Relaxed structures from a DFT study of these cases:
- MoO2Cl2 adsorbed on a full inhibitor layer of ethanol (bound by EtOH → C2H5O* + ½ H2; 4.7 per nm²) on bare Cu(111)
- the reaction MoO2Cl2 → MoO2Cl* + Cl* at a full inhibitor layer of ethanol (bound by EtOH → C2H5O* + ½ H2; 4.7 per nm²) on bare Cu(111)
- the reaction [C2H5O]* + MoO2Cl2 → Cl* + [C2H5O]MoO2Cl at a full inhibitor layer of ethanol (bound by EtOH → C2H5O* + ½ H2; 4.7 per nm²) on bare Cu(111)
- MoO2Cl2 adsorbed on a full inhibitor layer of ethanol (bound by EtOH → C2H5O* + ½ H2; 4.7 per nm²), less one molecule per cell, on bare Cu(111)
- the reaction MoO2Cl2 → MoO2Cl* + Cl* at a full inhibitor layer of ethanol (bound by EtOH → C2H5O* + ½ H2; 4.7 per nm²), less one molecule per cell, on bare Cu(111)

They can include metastable forms and reference structures, such as a clean host or a free molecule. Learned potentials proposed many of the starting structures, and made any amorphous part.

A slab (C12Cl2Cu108H30MoO8), relaxed in r2SCAN+rVV10 with the first 54 atoms held:
161
Lattice="13.0813 0 0 -6.5407 11.3288 0 0 0 22.5" pbc="T T F"
Cu 2.907 0 6
Cu 7.267 0 6
Cu 11.628 0 6
Cu 0.727 1.259 6
Cu 5.087 1.259 6
Cu 9.448 1.259 6
Cu -1.454 2.518 6
Cu 2.907 2.518 6
Cu 7.267 2.518 6
Cu 0.727 3.776 6
Cu 5.087 3.776 6
Cu 9.448 3.776 6
Cu -1.454 5.035 6
Cu 2.907 5.035 6
Cu 7.267 5.035 6
Cu -3.634 6.294 6
Cu 0.727 6.294 6
Cu 5.087 6.294 6
Cu -1.454 7.553 6
Cu 2.907 7.553 6
Cu 7.267 7.553 6
Cu -3.634 8.811 6
Cu 0.727 8.811 6
Cu 5.087 8.811 6
Cu -5.814 10.07 6
Cu -1.453 10.07 6
Cu 2.907 10.07 6
Cu 1.454 0 8.056
Cu 5.814 0 8.056
Cu 10.174 0 8.056
Cu -0.727 1.259 8.056
Cu 3.634 1.259 8.056
Cu 7.994 1.259 8.056
Cu 1.454 2.518 8.056
Cu 5.814 2.518 8.056
Cu 10.174 2.518 8.056
Cu -0.727 3.776 8.056
Cu 3.634 3.776 8.056
Cu 7.994 3.776 8.056
Cu -2.907 5.035 8.056
Cu 1.454 5.035 8.056
Cu 5.814 5.035 8.056
Cu -0.727 6.294 8.056
Cu 3.634 6.294 8.056
Cu 7.994 6.294 8.056
Cu -2.907 7.553 8.056
Cu 1.454 7.553 8.056
Cu 5.814 7.553 8.056
Cu -5.087 8.811 8.056
Cu -0.727 8.811 8.056
Cu 3.634 8.811 8.056
Cu -2.907 10.07 8.056
Cu 1.454 10.07 8.056
Cu 5.814 10.07 8.056
Cu 2.157 1.248 10.1
Cu 6.517 1.244 10.113
Cu 10.912 1.236 10.121
Cu -0.013 2.513 10.136
Cu 4.354 2.488 10.093
Cu 8.711 2.507 10.101
Cu 2.168 3.766 10.107
Cu 6.55 3.766 10.116
Cu 10.895 3.761 10.086
Cu -0.024 5.027 10.096
Cu 4.326 5.022 10.089
Cu 8.716 5.021 10.119
Cu 2.166 6.285 10.108
Cu 6.543 6.279 10.078
Cu 0.001 7.545 10.135
Cu 8.718 7.524 10.074
Cu 4.347 7.56 10.102
Cu -2.173 8.798 10.068
Cu 2.16 8.794 10.104
Cu 6.542 8.789 10.132
Cu -4.366 10.079 10.106
Cu 0.007 10.062 10.108
Cu 4.378 10.063 10.096
Cu -2.184 11.325 10.127
Cu 2.165 11.31 10.073
Cu 6.527 11.308 10.095
Cu -2.187 6.295 10.16
Cu -3.642 8.8 12.048
Cu 9.453 1.212 12.087
Cu 0.709 1.277 12.128
Cu 2.882 2.555 12.103
Cu 0.676 3.721 12.138
Cu 9.404 3.733 12.122
Cu 5.078 3.788 12.073
Cu 0.69 6.311 12.132
Cu 5.075 6.263 12.06
Cu 7.254 7.549 12.125
Cu -1.487 10.083 12.085
Cu 2.924 10.075 12.099
Cu 0.767 11.307 12.13
Cu 5.12 1.271 12.21
Cu 7.261 2.519 12.153
Cu 11.594 2.48 12.18
Cu 2.97 5.035 12.168
Cu 7.212 4.972 12.181
Cu -1.473 5.055 12.15
Cu -3.611 6.317 12.173
Cu -1.486 7.529 12.194
Cu 2.894 7.533 12.157
Cu 0.79 8.831 12.197
Cu 5.115 8.764 12.185
Cu -5.78 10.011 12.152
Cu -3.655 11.261 12.17
Cu 5.037 11.31 12.221
O 3.511 1.306 13.503
O 10.834 3.825 13.547
O 1.428 4.988 13.471
O 7.962 6.268 13.518
O -0.763 8.899 13.508
O -6.449 11.305 13.507
Cl 6.867 1.151 14.07
O 5.232 8.738 14.258
Mo 3.524 9.089 14.293
O 2.634 7.613 14.378
H 3.609 3.684 14.691
H -3.145 9.215 14.712
H 8.478 3.513 14.822
H -0.71 5.734 14.781
H 5.571 6.26 14.751
C 3.514 1.548 14.912
C 10.57 3.974 14.941
C 1.309 5.015 14.898
C 7.705 6.499 14.908
C -0.997 9.221 14.882
C -6.305 11.305 14.926
H 0.183 2.119 15.04
H 5.177 2.915 14.976
H -0.904 10.306 15.001
H 9.501 2.11 15.135
H -2.677 5.039 15.145
H 0.514 6.978 15.053
H 7.673 7.582 15.078
C 4.122 2.891 15.243
H 1.113 3.995 15.245
H 6.448 4.775 15.177
H -2.447 7.657 15.188
H -5.241 11.181 15.16
H 11.698 1.33 15.285
H 2.48 1.512 15.268
H 2.264 5.344 15.317
C 6.406 5.855 15.331
C 0.215 5.965 15.311
C -2.362 8.74 15.317
H 6.246 10.44 15.329
H 4.072 0.74 15.399
C 9.367 3.171 15.36
C -0.314 1.259 15.499
H -1.62 3.668 15.499
H 8.541 6.088 15.486
H -0.211 8.761 15.489
Cl 2.933 10.641 15.868
H 4.027 3.103 16.312
H 9.183 3.275 16.433
H 0.028 5.912 16.387
H 6.209 6.05 16.388
H -2.544 8.984 16.367
H -0.174 1.302 16.582

A slab (C12Cl2Cu108H30MoO8), relaxed in r2SCAN+rVV10 with the first 54 atoms held:
161
Lattice="13.0813 0 0 -6.5407 11.3288 0 0 0 22.5" pbc="T T F"
Cu 2.907 0 6
Cu 7.267 0 6
Cu 11.628 0 6
Cu 0.727 1.259 6
Cu 5.087 1.259 6
Cu 9.448 1.259 6
Cu -1.454 2.518 6
Cu 2.907 2.518 6
Cu 7.267 2.518 6
Cu 0.727 3.776 6
Cu 5.087 3.776 6
Cu 9.448 3.776 6
Cu -1.454 5.035 6
Cu 2.907 5.035 6
Cu 7.267 5.035 6
Cu -3.634 6.294 6
Cu 0.727 6.294 6
Cu 5.087 6.294 6
Cu -1.454 7.553 6
Cu 2.907 7.553 6
Cu 7.267 7.553 6
Cu -3.634 8.811 6
Cu 0.727 8.811 6
Cu 5.087 8.811 6
Cu -5.814 10.07 6
Cu -1.453 10.07 6
Cu 2.907 10.07 6
Cu 1.454 0 8.056
Cu 5.814 0 8.056
Cu 10.174 0 8.056
Cu -0.727 1.259 8.056
Cu 3.634 1.259 8.056
Cu 7.994 1.259 8.056
Cu 1.454 2.518 8.056
Cu 5.814 2.518 8.056
Cu 10.174 2.518 8.056
Cu -0.727 3.776 8.056
Cu 3.634 3.776 8.056
Cu 7.994 3.776 8.056
Cu -2.907 5.035 8.056
Cu 1.454 5.035 8.056
Cu 5.814 5.035 8.056
Cu -0.727 6.294 8.056
Cu 3.634 6.294 8.056
Cu 7.994 6.294 8.056
Cu -2.907 7.553 8.056
Cu 1.454 7.553 8.056
Cu 5.814 7.553 8.056
Cu -5.087 8.811 8.056
Cu -0.727 8.811 8.056
Cu 3.634 8.811 8.056
Cu -2.907 10.07 8.056
Cu 1.454 10.07 8.056
Cu 5.814 10.07 8.056
Cu 2.156 1.248 10.1
Cu 6.516 1.245 10.112
Cu 10.911 1.233 10.122
Cu -0.013 2.512 10.136
Cu 4.353 2.488 10.093
Cu 8.71 2.508 10.1
Cu 2.168 3.765 10.106
Cu 6.55 3.766 10.116
Cu 10.895 3.761 10.086
Cu -0.024 5.027 10.097
Cu 4.326 5.022 10.089
Cu 8.716 5.022 10.119
Cu 2.165 6.285 10.111
Cu 6.542 6.279 10.078
Cu 0.001 7.543 10.135
Cu 8.719 7.524 10.075
Cu 4.344 7.561 10.107
Cu -2.172 8.798 10.069
Cu 2.16 8.794 10.107
Cu 6.544 8.788 10.13
Cu -4.365 10.079 10.106
Cu 0.006 10.061 10.107
Cu 4.379 10.063 10.092
Cu -2.184 11.326 10.128
Cu 2.164 11.312 10.071
Cu 6.527 11.307 10.096
Cu -2.187 6.295 10.159
Cu -3.641 8.802 12.049
Cu 9.451 1.218 12.087
Cu 0.709 1.276 12.128
Cu 2.882 2.555 12.103
Cu 0.676 3.718 12.138
Cu 9.402 3.736 12.12
Cu 5.077 3.79 12.073
Cu 0.689 6.308 12.134
Cu 5.074 6.265 12.061
Cu 7.255 7.549 12.126
Cu -1.487 10.084 12.086
Cu 2.928 10.083 12.091
Cu 0.768 11.306 12.128
Cu 5.119 1.272 12.212
Cu 7.26 2.519 12.153
Cu 11.594 2.481 12.179
Cu 2.968 5.035 12.167
Cu 7.21 4.972 12.182
Cu -1.473 5.057 12.152
Cu -3.61 6.318 12.173
Cu -1.485 7.529 12.195
Cu 2.89 7.533 12.172
Cu 0.787 8.833 12.195
Cu 5.12 8.768 12.18
Cu -5.778 10.012 12.151
Cu -3.654 11.263 12.171
Cu 5.036 11.313 12.225
O 3.507 1.309 13.507
O 10.832 3.825 13.544
O 1.427 4.982 13.472
O 7.963 6.267 13.518
O -0.766 8.899 13.51
O -6.45 11.304 13.506
Cl 6.859 1.143 14.068
O 2.633 7.607 14.321
O 5.228 8.748 14.261
Mo 3.52 9.094 14.278
H 3.619 3.693 14.688
H 5.571 6.268 14.749
H -3.158 9.2 14.702
H 8.473 3.507 14.823
H -0.702 5.714 14.826
C 3.515 1.559 14.914
C 10.567 3.967 14.938
C 1.325 5.012 14.9
C 7.705 6.501 14.907
C -1.011 9.21 14.885
C -6.295 11.309 14.923
H 0.184 2.123 15.025
H 5.185 2.917 14.962
H 0.52 6.973 15.045
H -0.922 10.294 15.014
H 9.498 2.101 15.117
H -2.684 5.031 15.146
H 7.675 7.584 15.076
C 4.132 2.899 15.238
H 6.443 4.781 15.178
H -2.458 7.639 15.163
H -5.23 11.189 15.15
H 11.705 1.329 15.292
H 2.481 1.531 15.273
H 1.133 3.993 15.254
H 2.286 5.342 15.305
C 6.404 5.861 15.33
C 0.235 5.962 15.327
C -2.377 8.72 15.306
H 6.26 10.444 15.333
H 4.07 0.749 15.404
C 9.364 3.159 15.353
C -0.305 1.264 15.495
H -1.623 3.661 15.496
H 8.539 6.088 15.487
H -0.227 8.748 15.493
Cl 2.898 10.615 15.868
H 4.049 3.113 16.307
H 9.186 3.252 16.428
H 0.077 5.923 16.408
H 6.207 6.059 16.387
H -2.566 8.949 16.358
H -0.153 1.316 16.576
